Relaxed structures: amorphous SiO2/HfO2 with an oxide layer of 75% In and 25% Zr

Each slab has the added oxide between SiO2 below and HfO2 above. Learned potentials melted, quenched and relaxed it. DFT then relaxed only its middle, for up to 12 steps.

A slab (Hf24In6O109Si24Zr2), relaxed in r2SCAN:
165
Lattice="10.5 0 0 0 10.5 0 0 0 30" pbc="T T F"
O 4.485 0.013 5.266
O 4.401 7.62 5.328
O 4.502 2.638 5.812
O 2.312 8.982 5.906
Si 3.951 9.093 5.865
O 3.802 5.15 6.008
Si 5.057 1.201 6.263
O 6.688 1.162 6.428
O 2.048 3.235 6.64
Si 4.222 6.594 6.609
Si 3.596 3.694 6.656
O 0.42 6.954 7.043
Si 1.615 8.083 7.115
O 8.996 0.065 7.315
O 10.227 4.294 7.265
O 4.698 9.013 7.328
O 5.656 6.439 7.351
O 8.428 6.353 7.541
O 2.917 7.122 7.524
Si 7.608 0.792 7.744
Si 0.862 3.185 7.74
O 4.47 0.941 7.78
Si 9.959 5.845 7.782
O 0.477 1.61 7.923
O 0.916 9.347 7.916
Si 10.395 0.1 8.177
O 4.059 3.789 8.204
Si 6.963 6.134 8.243
O 6.933 4.547 8.534
Si 5.059 10.08 8.476
O 8.03 2.126 8.615
O 6.671 10.283 8.643
O 1.39 3.783 9.167
Si 7.245 3.245 9.443
O 10.157 5.755 9.396
O 7.005 7.171 9.486
Si 4.39 3.363 9.709
O 5.812 2.613 9.83
O 4.36 9.602 9.819
O 10.175 10.46 9.82
O 3.367 2.274 10.312
Si 0.706 4.861 10.25
O 4.387 4.67 10.643
O 8.181 3.511 10.682
O 1.818 5.927 10.748
O 1.375 8.623 10.656
Si 0.669 10.036 11.023
Si 7.277 7.482 11.055
Si 4.579 8.884 11.246
O 1.727 0.702 11.322
O 3.73 7.423 11.253
Si 2.054 7.368 11.425
O 8.778 7.771 11.535
O 6.163 8.617 11.463
O 10.441 4.381 11.645
Si 2.72 1.897 11.708
O 6.724 6.106 11.765
In 7.909 4.534 12.319
Zr 4.717 5.598 12.332
O 3.801 9.758 12.284
O 1.8 3.083 12.4
O 0.009 9.926 12.576
O 1.512 7.455 12.939
O 3.793 1.877 12.977
Si 0.163 3.534 13.097
O 5.959 3.954 13.062
O 10.103 1.969 13.18
In 9.594 8.018 13.44
O 3.217 5.111 13.622
O 5.015 7.166 13.58
Si 0.265 0.619 13.797
O 9.233 4.295 13.82
O 7.655 7.577 14.151
In 3.61 10.328 14.155
O 1.78 0.996 14.288
Hf 2.833 3.206 14.267
Si 6.125 7.976 14.409
O 0.971 3.89 14.524
O 5.754 9.576 14.494
Si 6.12 3.552 14.64
In 2.099 6.731 14.845
O 6.789 2.127 14.919
O 10.411 6.724 14.895
O 10.033 10.348 14.994
O 4.601 3.655 15.293
O 6.811 4.891 15.3
O 2.952 8.626 15.406
Hf 9.434 5.182 15.815
Zr 6.453 0.446 15.989
O 4.357 0.608 16.011
O 5.636 7.421 15.954
O 7.841 9.491 16
Hf 5.156 5.45 16.487
O 3.142 5.745 16.551
Hf 9.533 10.027 16.946
O 0.444 4.945 16.99
Hf 3.833 9.371 17.042
O 8.629 3.611 17.179
O 0.054 8.438 17.245
O 8.5 6.293 17.295
In 7.08 7.931 17.338
O 7.869 1.087 17.563
O 5.916 3.933 17.552
O 10.35 1.421 17.684
O 5.786 9.748 17.742
O 2.941 3.09 17.818
Si 8.953 2.235 17.989
O 2.401 10.253 18.074
Hf 1.9 5.031 18.285
O 6.05 6.307 18.393
O 8.362 8.966 18.526
O 3.798 8.007 18.558
In 1.762 1.683 18.771
Hf 7.612 4.671 18.814
Hf 9.802 7.44 18.857
Hf 4.706 3.203 18.951
O 1.244 6.737 19.095
O 8.83 2.81 19.518
O 5.636 1.534 19.576
O 3.674 5.114 19.581
Hf 2.262 8.856 19.666
Hf 6.715 10.285 19.722
O 1.134 3.775 19.83
O 9.123 5.59 19.769
O 0.292 8.92 19.948
Hf 4.813 6.861 20.033
O 6.217 4.042 20.111
O 8.449 0.148 20.364
O 0.846 1.056 20.485
O 6.121 8.478 20.512
O 3.521 2.573 20.553
O 3.15 10.267 20.701
O 8.771 7.702 20.907
O 3.163 7.621 21.108
Hf 10.098 2.433 21.205
Hf 2.448 4.131 21.508
Hf 9.733 9.506 21.638
Hf 5.203 2.325 21.726
O 5.714 6.279 21.737
Hf 9.87 6.038 21.752
O 5.958 0.401 21.863
O 1.413 5.771 22.008
Hf 2.317 0.68 22.243
O 9.506 4.104 22.289
Hf 7.179 7.723 22.324
O 9.465 0.936 22.386
O 1.564 2.608 22.415
O 4.198 4.232 22.517
O 1.031 9.735 22.547
O 6.986 2.811 22.581
O 10.445 7.646 22.794
Hf 2.036 7.804 22.798
O 8.121 9.402 22.942
O 8.242 6.145 23.03
O 4.033 1.422 23.067
Hf 7.754 1.061 23.501
Hf 4.84 5.945 23.54
O 3.153 9.536 23.498
Hf 5.072 9.987 23.48
Hf 7.879 4.188 23.715
O 5.638 8.015 23.651
O 3.086 6.676 24.042
O 6.225 4.946 24.514
O 8.477 2.532 24.62
O 6.312 0.368 24.671

A slab (Hf24In6O109Si24Zr2), relaxed in r2SCAN:
165
Lattice="10.5 0 0 0 10.5 0 0 0 29" pbc="T T F"
O 0.985 2.749 5.206
O 1.237 5.369 5.332
O 4.037 5.784 5.403
O 2.121 0.061 5.58
O 10.129 0.573 5.58
O 2.299 7.861 5.557
O 9.185 4.072 5.788
Si 1.067 1.28 5.915
Si 0.334 4.105 5.903
O 6.572 4.59 5.891
Si 2.515 6.272 5.88
O 8.583 8.67 5.885
O 7.373 2.01 5.968
O 6.233 7.219 5.951
Si 5.492 5.781 6.217
Si 7.741 3.559 6.419
O 6.373 9.893 6.424
Si 1.964 9.177 6.455
Si 9.562 9.841 6.493
Si 7.108 8.425 6.584
Si 7.122 0.737 6.983
O 0.416 9.106 7.005
O 8.574 0.166 7.51
O 1.441 1.63 7.484
O 0.587 4.054 7.503
O 2.531 6.176 7.498
O 5.068 5.57 7.778
O 2.905 9.26 7.781
O 3.155 3.699 8.048
O 7.752 3.458 8.075
O 7.347 8.009 8.143
O 6.284 1.317 8.239
Si 1.657 3.068 8.22
Si 3.575 5.255 8.332
Si 7.123 2.445 9.241
Si 2.442 9.285 9.353
Si 7.535 8.028 9.71
O 2.229 0.298 9.799
O 1.338 2.831 9.767
O 1.136 8.43 9.771
O 3.538 5.613 9.876
O 9.03 8.47 10.056
O 5.863 3.023 10.152
O 3.683 8.623 10.173
O 8.318 2.075 10.258
O 7.263 6.553 10.341
O 6.322 8.936 10.349
Si 1.978 1.623 10.685
Si 10.424 8.1 10.798
O 3.476 2.09 11.051
Si 4.944 8.655 11.123
O 0.001 6.523 11.199
Si 4.869 2.791 11.402
Si 3.785 5.656 11.447
O 4.997 6.931 11.65
O 0.942 1.399 11.849
In 9.699 2.481 11.829
Si 6.737 6.551 11.861
O 4.431 4.282 11.975
O 2.431 6.087 12.14
O 10.466 9.004 12.126
O 6.903 5.112 12.448
Si 0.806 5.731 12.397
O 4.778 9.613 12.386
O 5.497 1.778 12.536
O 0.561 4.132 12.462
O 7.207 7.791 12.722
O 8.172 3.102 13.22
O 9.414 0.653 13.294
Si 4.992 0.443 13.362
Si 10.101 9.682 13.531
Si 7.423 4.427 13.833
O 0.508 6.415 13.821
O 3.718 0.661 14.241
O 6.349 10.496 14.235
In 7.913 1.444 14.48
O 8.958 8.975 14.486
O 0.865 9.45 14.534
O 8.342 5.49 14.624
Zr 6.898 8.424 14.633
O 6.124 4.077 14.715
In 2.038 3.738 14.765
O 3.197 5.559 14.797
O 5.757 6.972 15.133
In 1.855 7.17 15.136
O 1.16 1.927 15.343
In 2.273 0.108 15.617
O 8.433 2.71 15.942
O 0.43 4.232 15.926
Hf 4.925 5.156 15.889
O 3.664 3.395 16.035
Hf 9.485 5.491 16.223
O 2.902 8.518 16.233
O 0.04 7.222 16.346
O 7.579 8.818 16.522
Zr 9.794 9.056 16.594
Hf 0.038 2.404 17.016
O 0.506 0.12 17.069
O 2.949 0.768 17.474
O 5.572 3.991 17.519
O 2.429 5.956 17.615
O 8.251 6.332 17.635
O 5.276 6.459 17.722
O 5.598 1.404 17.843
Hf 3.851 2.538 17.814
In 7.335 2.653 17.849
O 8.925 1.243 17.877
O 9.42 4.068 17.883
Hf 3.413 7.699 18.076
Hf 6.884 7.849 18.192
O 1.58 3.086 18.278
O 5.039 8.943 18.302
O 9.398 8.84 18.477
O 2.168 8.819 19.067
Hf 1.908 0.204 19.179
Hf 2.001 4.956 19.263
Hf 5.416 5.085 19.343
Hf 8.857 0.011 19.447
Hf 5.523 0.097 19.383
O 3.801 3.847 19.408
Hf 8.764 5.296 19.365
O 7.201 4 19.486
O 7.142 9.293 19.52
O 3.689 1.05 19.847
O 0.203 5.857 19.752
O 3.667 6.4 19.847
O 0.172 0.932 19.888
O 7.194 1.224 19.908
O 7.073 6.534 19.855
O 1.912 5.187 21.519
O 5.422 5.192 21.515
O 8.919 5.191 21.522
O 1.914 10.435 21.518
O 5.423 10.438 21.515
O 8.925 10.438 21.511
O 1.917 2.459 21.718
O 5.42 2.463 21.708
O 8.918 2.465 21.709
O 1.927 7.712 21.714
O 5.426 7.715 21.706
O 8.929 7.713 21.714
Hf 0.166 1.345 22.001
Hf 3.67 1.347 22.003
Hf 7.171 1.347 21.997
Hf 0.176 6.595 22.008
Hf 3.676 6.598 22.001
Hf 7.176 6.598 22.002
Hf 1.918 3.93 23.103
Hf 5.421 3.932 23.097
Hf 8.918 3.931 23.103
Hf 1.927 9.181 23.103
Hf 5.429 9.18 23.098
Hf 8.929 9.183 23.099
O 0.164 2.778 23.529
O 3.672 2.782 23.528
O 7.168 2.781 23.525
O 0.17 5.22 23.48
O 3.668 5.222 23.469
O 7.167 5.223 23.475
O 0.181 8.028 23.535
O 3.682 8.03 23.529
O 7.176 8.031 23.527
O 0.171 10.469 23.472
O 3.673 10.472 23.471
O 7.18 10.472 23.466

A slab (Hf24In6O109Si24Zr2), relaxed in r2SCAN:
165
Lattice="10.5 0 0 0 10.5 0 0 0 29" pbc="T T F"
O 5.09 1.649 5.372
O 2.459 2.173 5.388
O 3.092 10.142 5.355
O 7.808 2.2 5.637
O 2.63 7.328 5.662
Si 3.602 1.123 5.858
O 6.095 4.151 5.899
O 10.441 2.784 5.952
O 2.141 4.635 6.046
O 9.418 0.23 6.116
Si 6.279 2.517 6.089
O 0.182 6.115 6.108
Si 3.26 8.761 6.205
Si 1.507 3.139 6.285
Si 9.194 1.832 6.414
Si 1.749 6.162 6.438
O 4.846 8.746 6.429
O 8.343 5.433 6.545
O 9.32 8.074 6.672
O 6.265 6.781 6.845
Si 6.777 5.261 6.889
Si 9.443 6.507 7.044
O 7.219 9.412 6.967
Si 8.832 9.543 7.068
Si 6.088 8.315 7.335
O 3.617 1.126 7.489
O 6.202 2.205 7.688
O 2.619 8.9 7.683
O 1.699 2.822 7.88
O 8.988 1.961 8.039
O 1.749 6.509 8.046
O 6.53 4.688 8.389
Si 3.077 2.262 8.516
O 4.138 3.494 8.616
O 9.324 9.931 8.567
O 9.465 6.393 8.675
Si 5.746 3.326 8.766
Si 2.61 7.685 8.758
O 5.972 8.357 8.968
O 3.969 6.852 9.071
Si 8.972 0.89 9.254
O 7.515 0.696 9.911
O 2.929 1.499 9.898
Si 5.128 7.477 10.02
Si 9.715 5.653 10.143
O 1.939 8.238 10.093
O 0.082 4.22 10.159
O 6.084 2.87 10.287
O 9.891 1.601 10.389
O 5.853 6.304 10.761
O 8.341 5.23 10.858
Si 6.626 1.479 11.002
Si 10.473 2.914 11.14
O 0.034 6.727 11.069
O 4.484 8.487 11.165
O 5.452 0.428 11.402
Si 1.06 7.942 11.414
Si 2.816 1.683 11.477
O 1.37 2.322 11.778
O 0.397 9.294 11.953
Si 4.44 9.863 12.021
O 2.946 0.133 12.085
Zr 6.787 5.179 12.086
O 7.447 1.99 12.249
O 3.921 2.55 12.21
O 9.761 3.404 12.522
O 2.025 7.408 12.678
O 4.624 5.428 12.96
O 7.4 6.717 13.128
In 3.396 3.943 13.578
In 4.051 7.296 13.635
O 4.629 9.375 13.555
In 1.113 10.118 13.672
O 6.813 4.054 13.893
O 9.45 0.321 13.975
Si 10.328 3.992 13.976
O 1.433 4.334 13.954
Zr 7.93 2.088 14.188
O 9.746 5.488 14.226
In 0.853 6.664 14.294
Si 7.175 7.269 14.613
O 6.487 0.919 14.734
O 10.485 8.56 14.735
O 7.771 8.744 14.671
Si 9.168 9.528 14.915
O 9.74 2.901 14.984
O 5.634 6.935 15.009
In 4.509 0.688 15.053
O 3.883 2.784 15.224
O 2.734 6.665 15.211
O 2.495 10.313 15.26
Hf 6.336 4.77 15.732
O 7.778 6.331 15.883
O 7.368 3.095 16.105
O 9.087 10.055 16.429
O 4.649 5.065 16.94
In 2.955 2.921 17.069
O 4.086 0.872 17.161
Hf 3.081 6.567 17.176
O 3.991 8.406 17.286
O 1.492 8.098 17.421
O 1.523 1.352 17.467
O 1.92 4.796 17.476
Hf 2.563 9.967 17.469
O 6.598 8.334 17.559
O 6.58 1.171 17.662
O 7.05 4.82 17.83
Hf 7.772 10.025 17.886
Hf 7.872 2.775 17.994
Hf 7.891 6.772 17.963
O 9.764 3.333 18.406
O 9.766 6.204 18.37
O 8.894 1.02 18.71
O 8.881 8.503 18.719
O 4.213 3.063 18.791
Hf 5.106 1.179 19.027
Hf 0.301 1.476 19.026
Hf 0.581 4.76 18.985
Hf 5.317 4.785 19.003
O 4.15 6.476 19.038
Hf 0.293 8.067 19.027
Hf 5.13 8.337 19.036
O 3.875 10.017 19.242
O 1.105 10.004 19.299
O 1.477 3.021 19.628
O 6.634 3.012 19.58
O 1.473 6.524 19.613
O 6.666 6.586 19.566
O 6.47 9.989 19.591
O 0.178 1.277 21.195
O 5.427 1.272 21.207
O 0.173 4.772 21.195
O 5.423 4.767 21.209
O 0.175 8.274 21.197
O 5.424 8.263 21.208
O 2.707 1.271 21.391
O 7.955 1.27 21.401
O 2.703 4.776 21.393
O 7.95 4.767 21.409
O 2.704 8.274 21.393
O 7.953 8.269 21.404
Hf 1.589 3.023 21.674
Hf 6.838 3.017 21.695
Hf 1.588 6.524 21.677
Hf 6.838 6.518 21.695
Hf 1.59 10.024 21.677
Hf 6.842 10.019 21.691
Hf 4.173 1.27 22.788
Hf 9.431 1.271 22.786
Hf 4.172 4.771 22.789
Hf 9.43 4.768 22.787
Hf 4.172 8.27 22.789
Hf 9.428 8.27 22.787
O 0.226 3.023 23.153
O 3.026 3.022 23.204
O 5.468 3.017 23.168
O 8.283 3.017 23.221
O 0.224 6.521 23.154
O 3.026 6.524 23.208
O 5.469 6.516 23.168
O 8.284 6.521 23.217
O 0.224 10.025 23.152
O 3.025 10.022 23.211
O 5.468 10.02 23.158
O 8.282 10.021 23.217

A slab (Hf24In6O109Si24Zr2), relaxed in r2SCAN:
165
Lattice="10.5 0 0 0 10.5 0 0 0 29" pbc="T T F"
O 4.387 8.602 5.241
O 2.157 7.042 5.381
O 7.006 9.18 5.406
O 1.742 9.541 5.459
O 4.971 0.527 5.652
O 9.665 8.575 5.669
Si 2.89 8.423 5.817
Si 5.517 9.542 5.958
O 5.868 2.868 6.096
O 2.182 4.626 6.121
O 10.315 5.756 6.061
O 10.125 0.453 6.189
O 7.888 6.806 6.165
Si 8.16 8.385 6.24
O 8.047 4.34 6.266
Si 0.329 9.527 6.279
O 3.144 2.26 6.404
Si 1.388 6 6.359
Si 4.702 1.822 6.563
O 0.4 2.81 6.58
Si 8.85 5.644 6.73
Si 1.938 3.24 6.884
Si 7.188 3.207 6.988
O 8.286 2.009 7.143
Si 9.874 1.693 7.161
O 3.113 8.473 7.434
O 5.635 9.435 7.571
O 8.072 8.752 7.834
O 0.643 9.047 7.817
O 1.496 6.551 7.89
O 4.987 1.571 8.155
O 8.966 5.626 8.353
Si 1.843 8.073 8.358
O 1.97 3.516 8.469
O 6.578 3.609 8.457
O 10.328 1.296 8.646
Si 6.776 9.222 8.698
Si 5.574 2.624 9.264
O 6.08 7.987 9.58
O 7.129 10.33 9.8
Si 2.647 3.202 9.891
O 4.242 3.305 9.855
Si 9.265 5.891 9.889
O 2.092 8.146 9.919
Si 0.339 1.404 10.18
O 0.362 5.847 10.188
O 1.932 1.803 10.31
O 6.366 2.08 10.54
O 8.745 7.297 10.481
O 8.61 4.661 10.681
O 0.252 10.462 10.875
O 9.933 2.445 11.007
O 2.332 4.313 11.001
Si 5.79 7.483 11.091
Si 6.621 0.594 11.184
O 5.81 5.908 11.332
Si 2.58 7.888 11.407
Si 1.174 5.301 11.462
O 4.196 7.998 11.505
O 5.187 0.036 11.727
Si 9.321 3.722 11.792
Si 8.506 7.779 12.022
O 6.927 8.226 12.048
O 1.96 6.579 12.126
O 2.008 9.167 12.316
O 7.704 0.582 12.355
O 0.148 4.506 12.419
O 9.716 8.762 12.445
Si 0.369 9.876 12.371
In 6.051 4.487 12.765
O 8.161 3.483 12.85
O 8.711 6.547 13.032
Zr 3.966 9.886 13.131
O 5.618 2.549 13.354
O 0.385 0.378 13.584
O 4.211 4.8 13.948
In 7.524 1.833 13.982
O 4.458 8.394 14.187
O 3.209 0.803 14.264
O 6.984 5.451 14.503
In 3.83 2.797 14.628
Si 8.494 6.123 14.587
In 3.699 6.62 14.775
O 9.557 4.934 14.916
In 1.349 0.317 15.403
O 8.675 1.908 15.624
O 1.885 2.903 15.68
O 8.626 7.292 15.663
O 1.952 6.166 15.769
O 1.856 8.873 15.77
Zr 0.68 4.635 15.916
O 5.362 2.764 16.011
In 6.081 4.711 16.177
O 4.668 6.19 16.556
O 0.42 0.904 17.239
Hf 1.68 7.668 17.328
O 10.475 6.083 17.37
O 3.55 0.947 17.55
O 6.991 1.03 17.647
Hf 8.748 2.116 17.563
O 0.126 3.514 17.598
O 7.234 3.579 17.603
O 7.099 6.138 17.578
O 7.07 8.718 17.648
O 10.441 8.686 17.617
Hf 8.787 7.434 17.726
O 3.648 8.431 17.737
O 3.575 3.521 17.791
Hf 5.278 2.116 17.987
Hf 1.927 2.206 17.969
Hf 5.456 7.487 17.966
O 2.004 5.979 18.824
O 8.969 0.741 19.085
Hf 0.124 10.049 19.114
Hf 3.55 9.994 19.12
Hf 7.129 10.11 19.139
Hf 7.209 4.832 19.209
Hf 0.082 4.902 19.153
Hf 3.573 4.853 19.233
O 5.264 5.971 19.298
O 8.893 6.062 19.346
O 5.272 0.636 19.408
O 1.83 0.758 19.403
O 1.791 8.712 19.492
O 5.453 3.427 19.597
O 1.781 3.501 19.631
O 8.888 3.508 19.561
O 5.378 8.689 19.64
O 8.82 8.746 19.588
O 0.096 4.611 21.265
O 3.597 4.612 21.266
O 7.099 4.609 21.265
O 0.105 9.862 21.26
O 3.604 9.857 21.261
O 7.098 9.861 21.264
O 0.097 2.086 21.458
O 3.6 2.084 21.452
O 7.095 2.083 21.456
O 0.094 7.335 21.459
O 3.598 7.332 21.462
O 7.102 7.331 21.453
Hf 1.848 3.201 21.744
Hf 5.347 3.203 21.747
Hf 8.846 3.201 21.747
Hf 1.847 8.448 21.744
Hf 5.351 8.449 21.745
Hf 8.847 8.451 21.744
Hf 0.099 0.613 22.845
Hf 3.6 0.613 22.843
Hf 7.096 0.615 22.847
Hf 0.093 5.863 22.85
Hf 7.098 5.865 22.849
Hf 3.595 5.863 22.852
O 1.845 4.567 23.22
O 5.344 4.571 23.221
O 8.845 4.571 23.22
O 1.852 9.818 23.216
O 5.351 9.82 23.218
O 8.851 9.824 23.212
O 1.852 1.759 23.268
O 5.345 1.764 23.274
O 8.845 1.764 23.274
O 1.841 7.01 23.274
O 5.35 7.012 23.272
O 8.844 7.015 23.279

A slab (Hf24In6O109Si24Zr2), relaxed in r2SCAN:
165
Lattice="10.5 0 0 0 10.5 0 0 0 29" pbc="T T F"
O 2.104 0.169 5.438
O 1.002 2.716 5.376
O 2.278 7.878 5.397
O 9.487 4.816 5.493
O 1.642 5.239 5.504
O 3.65 2.209 5.641
O 10.461 9.365 5.7
Si 0.465 4.179 5.918
Si 2.14 1.703 5.99
Si 1.547 9.244 5.979
O 7.857 9.764 6.046
O 6.905 5.936 6.141
O 4.192 6.049 6.083
Si 2.596 6.413 6.102
O 9.032 7.354 6.083
O 5.622 3.816 6.24
O 6.033 1.217 6.412
Si 8.516 5.862 6.354
Si 9.152 8.893 6.512
Si 4.952 2.414 6.588
Si 5.515 5.344 6.755
Si 6.982 0.121 7.115
O 0.287 3.91 7.508
O 2.01 1.713 7.627
O 1.738 9.137 7.583
O 2.138 6.531 7.657
O 8.753 5.523 7.918
O 6.092 9.52 7.945
O 8.085 0.843 8.098
O 4.447 2.524 8.139
O 9.304 9.105 8.147
O 5.449 5.414 8.391
O 3.814 0.083 8.506
Si 2.284 7.912 8.48
Si 9.769 4.477 8.608
Si 3.244 1.565 8.669
O 3.886 8.082 8.728
Si 4.805 9.402 8.916
Si 8.871 10.331 9.167
O 8.758 3.38 9.279
O 1.393 7.863 9.789
O 0.051 5.051 9.943
Si 5.194 5.054 9.904
O 3.683 4.526 10.036
O 10.18 0.238 10.075
O 6.189 3.802 10.135
O 2.867 1.952 10.161
O 7.717 10.112 10.31
Si 7.71 3.46 10.516
O 5.189 9.109 10.493
O 5.316 6.385 10.844
Si 3.224 3.304 10.989
O 7.826 2.078 11.332
Si 0.657 4.973 11.449
Si 4.783 7.815 11.427
Si 1.59 7.882 11.378
O 1.809 3.863 11.514
O 8.02 4.726 11.498
Si 10.498 0.073 11.711
Si 7.667 0.484 11.712
O 3.172 7.902 11.706
O 1.003 6.48 11.941
O 4.378 2.981 12.044
O 0.791 9.149 11.967
O 0.843 1.262 12.346
O 9.043 0.009 12.464
O 6.373 0.379 12.622
O 10.319 4.39 12.764
O 5.417 7.942 12.923
Zr 8.406 4.866 13.378
In 0.826 2.715 13.741
O 2.739 3.57 13.947
Zr 4.617 2.666 13.998
In 5.369 9.799 14.01
O 3.853 0.821 14.085
O 8.068 6.653 14.139
O 6.466 4.291 14.323
O 8.758 3.287 14.652
In 5.802 6.649 14.681
O 3.849 6.259 15.065
O 6.315 1.936 15.217
Si 7.303 3.201 15.366
O 6.452 8.695 15.389
In 2.453 7.744 15.625
O 1.171 2.074 15.693
In 2.769 4.571 15.733
O 3.987 9.263 15.732
O 1.174 6.021 15.795
O 1.36 9.572 15.82
Hf 2.77 0.593 15.852
In 8.267 7.654 15.919
O 4.043 2.838 16.035
O 6.72 6.088 16.55
O 7.33 3.466 16.982
O 4.32 0.67 17.287
O 9.899 7.713 17.259
O 9.902 4.172 17.489
Hf 5.611 9.399 17.468
O 6.779 0.653 17.63
O 9.788 0.652 17.556
Hf 5.547 2.377 17.564
O 1.963 4.214 17.63
O 7.461 8.487 17.583
O 1.825 0.719 17.708
O 1.957 7.694 17.703
Hf 0.443 2.409 17.822
O 4.92 4.56 17.777
Hf 0.517 5.909 17.814
O 4.894 7.386 17.788
Hf 0.517 9.496 17.842
Si 5.757 5.977 17.912
Hf 8.324 4.105 18.909
Hf 8.23 0.64 19.035
O 9.363 5.974 19.144
O 4.247 9.453 19.102
Hf 3.15 0.683 19.194
O 4.208 2.438 19.151
O 9.395 2.434 19.247
Hf 3.237 4.269 19.217
O 6.828 5.925 19.188
Hf 3.26 7.648 19.225
Hf 8.38 7.805 19.175
O 9.527 9.416 19.328
O 6.862 2.578 19.413
O 1.628 2.461 19.542
O 1.623 5.925 19.543
O 1.689 9.495 19.557
O 6.898 9.468 19.632
O 4.174 5.953 19.69
O 2.741 0.722 21.203
O 7.988 0.717 21.191
O 2.744 4.219 21.209
O 7.991 4.224 21.193
O 2.741 7.714 21.203
O 7.99 7.716 21.198
O 0.217 0.72 21.392
O 5.462 0.71 21.391
O 0.218 4.216 21.397
O 5.467 4.213 21.4
O 0.216 7.718 21.391
O 5.465 7.71 21.397
Hf 1.335 2.468 21.691
Hf 6.578 2.462 21.675
Hf 1.336 5.967 21.688
Hf 6.584 5.963 21.685
Hf 1.333 9.467 21.682
Hf 6.579 9.463 21.68
Hf 3.997 0.709 22.788
Hf 9.244 0.717 22.776
Hf 4 4.21 22.793
Hf 9.245 4.216 22.78
Hf 3.997 7.709 22.788
Hf 9.248 7.717 22.779
O 7.953 2.469 23.142
O 7.953 9.473 23.149
O 2.705 2.462 23.166
O 5.149 2.457 23.21
O 10.393 2.466 23.212
O 2.705 5.969 23.165
O 5.149 5.959 23.215
O 7.955 5.968 23.159
O 10.394 5.969 23.206
O 2.706 9.466 23.154
O 5.148 9.459 23.213
O 10.394 9.467 23.205

A slab (Hf24In6O109Si24Zr2), relaxed in r2SCAN:
165
Lattice="10.5 0 0 0 10.5 0 0 0 29" pbc="T T F"
O 3.56 4.599 5.12
O 1.228 3.155 5.323
O 5.62 2.829 5.447
O 6.222 5.467 5.375
O 1.014 5.761 5.473
O 0.452 0.403 5.718
O 6.392 0.08 5.831
Si 5.069 4.354 5.767
Si 2.032 4.522 5.772
O 8.871 6.285 5.788
O 6.923 8.059 5.896
O 0.21 8.219 5.978
Si 7.275 6.494 6.13
Si 0.953 1.858 6.284
Si 10.4 6.647 6.275
Si 6.131 1.59 6.399
Si 7.186 9.444 6.71
Si 10.399 9.663 6.651
O 8.786 9.761 6.821
O 2.431 1.623 6.894
O 7.603 1.926 6.958
O 10.278 2.245 7.338
O 4.848 4.446 7.374
O 2.263 4.556 7.384
O 5.017 1.381 7.552
O 8.531 4.134 7.714
O 7.056 6.276 7.721
Si 8.781 2.547 7.846
O 0.083 6.417 7.885
Si 3.51 1.493 8.086
O 0.661 9.747 8.096
O 6.623 9.384 8.246
Si 3.548 4.322 8.343
Si 7.683 5.137 8.652
O 3.064 0.186 8.895
O 3.448 2.837 8.99
O 8.687 1.974 9.327
Si 1.672 10.034 9.337
Si 10.27 6.119 9.43
O 3.589 5.412 9.514
O 6.646 4.39 9.692
O 8.718 5.817 9.668
Si 6.762 9.367 9.856
O 0.671 4.898 9.979
O 2.163 8.733 10.122
O 6.732 0.448 10.344
O 0.027 7.405 10.353
O 5.482 8.546 10.421
O 8.124 8.751 10.416
O 0.994 0.484 10.454
Si 7.961 1.432 10.649
Si 3.36 5.545 11.111
Si 1.333 7.88 11.201
Si 6.638 4.032 11.3
O 0.315 2.804 11.369
O 9.16 0.683 11.492
O 7.538 2.687 11.547
Si 0.953 4.275 11.464
Si 0.21 1.248 11.608
O 4.721 6.239 11.649
O 2.267 6.65 11.564
O 2.589 4.203 11.65
Si 5.125 7.814 11.815
O 5.186 3.604 11.859
O 7.337 5.194 12.174
In 9.108 8.8 12.159
O 0.648 8.547 12.49
O 4.031 8.677 12.609
O 0.268 5.071 12.662
O 6.497 7.702 12.713
O 0.609 0.963 13.155
Si 7.331 6.388 13.248
O 5.962 0.278 13.314
In 4.997 2.183 13.269
O 8.824 7.058 13.364
O 8.992 10.078 13.946
O 3.473 1.065 14.056
Hf 0.068 6.223 14.259
Zr 4.386 9.64 14.303
Si 10.153 0.67 14.428
O 6.808 5.919 14.689
Hf 7.302 0.417 14.829
O 9.171 1.905 14.902
O 6.497 2.319 14.852
O 1.935 5.953 15.026
O 4.134 7.628 15.233
O 0.408 7.962 15.339
O 6.205 9.292 15.336
O 9.743 5.006 15.49
O 0.529 0.309 15.728
O 2.816 9.685 15.655
O 3.832 3.232 15.777
In 6.01 7.321 15.891
Zr 2.57 1.244 16.027
Hf 2.307 7.74 16.096
O 1.131 2.967 16.356
Hf 9.593 3.28 16.407
O 4.754 0.908 16.468
In 2.457 4.563 16.451
Hf 5.659 2.901 16.594
O 8.281 10.318 16.593
O 7.555 4.01 16.872
In 10.117 9.116 16.873
O 2.85 6.235 17.61
O 9.12 7.239 17.633
O 6.29 6.743 17.831
O 1.488 8.407 17.901
O 2.691 0.886 17.97
O 6.408 1.641 18.084
O 9.345 1.998 18.109
Hf 8.027 5.597 18.083
O 5.032 3.834 18.32
O 9.825 4.523 18.34
Hf 4.496 0.249 18.396
Hf 8.063 0.325 18.502
O 4.108 8.801 18.848
O 6.522 9.624 19.019
O 9.637 9.703 18.962
Hf 2.63 7.355 19.261
Hf 5.929 7.786 19.556
In 9.722 7.765 19.604
Hf 5.979 2.838 19.675
Hf 9.259 3.177 19.697
O 7.603 4.194 19.669
O 7.796 6.814 20.019
O 4.603 1.364 20.079
O 4.375 6.611 20.137
O 0.912 6.704 20.127
O 7.878 1.616 20.178
O 2.611 2.681 21.764
O 6.114 2.684 21.761
O 9.605 2.687 21.765
O 2.627 7.93 21.757
O 6.12 7.933 21.757
O 9.613 7.935 21.763
O 2.616 0.155 21.953
O 6.12 0.158 21.952
O 9.618 0.157 21.955
O 2.619 5.403 21.956
O 6.119 5.405 21.959
O 9.619 5.409 21.966
Hf 0.867 1.271 22.246
Hf 4.367 1.272 22.241
Hf 7.867 1.276 22.244
Hf 0.872 6.518 22.246
Hf 4.371 6.521 22.243
Hf 7.868 6.524 22.249
Hf 2.617 3.935 23.349
Hf 6.116 3.935 23.349
Hf 2.621 9.183 23.342
Hf 6.12 9.186 23.341
Hf 9.618 9.188 23.346
Hf 9.615 3.936 23.353
O 0.861 2.639 23.719
O 4.366 2.641 23.716
O 7.86 2.643 23.722
O 0.876 7.889 23.713
O 4.375 7.892 23.714
O 7.865 7.894 23.721
O 0.871 5.081 23.779
O 4.365 5.084 23.774
O 7.866 5.086 23.778
O 0.869 10.33 23.772
O 4.368 10.334 23.766
O 7.87 10.336 23.769
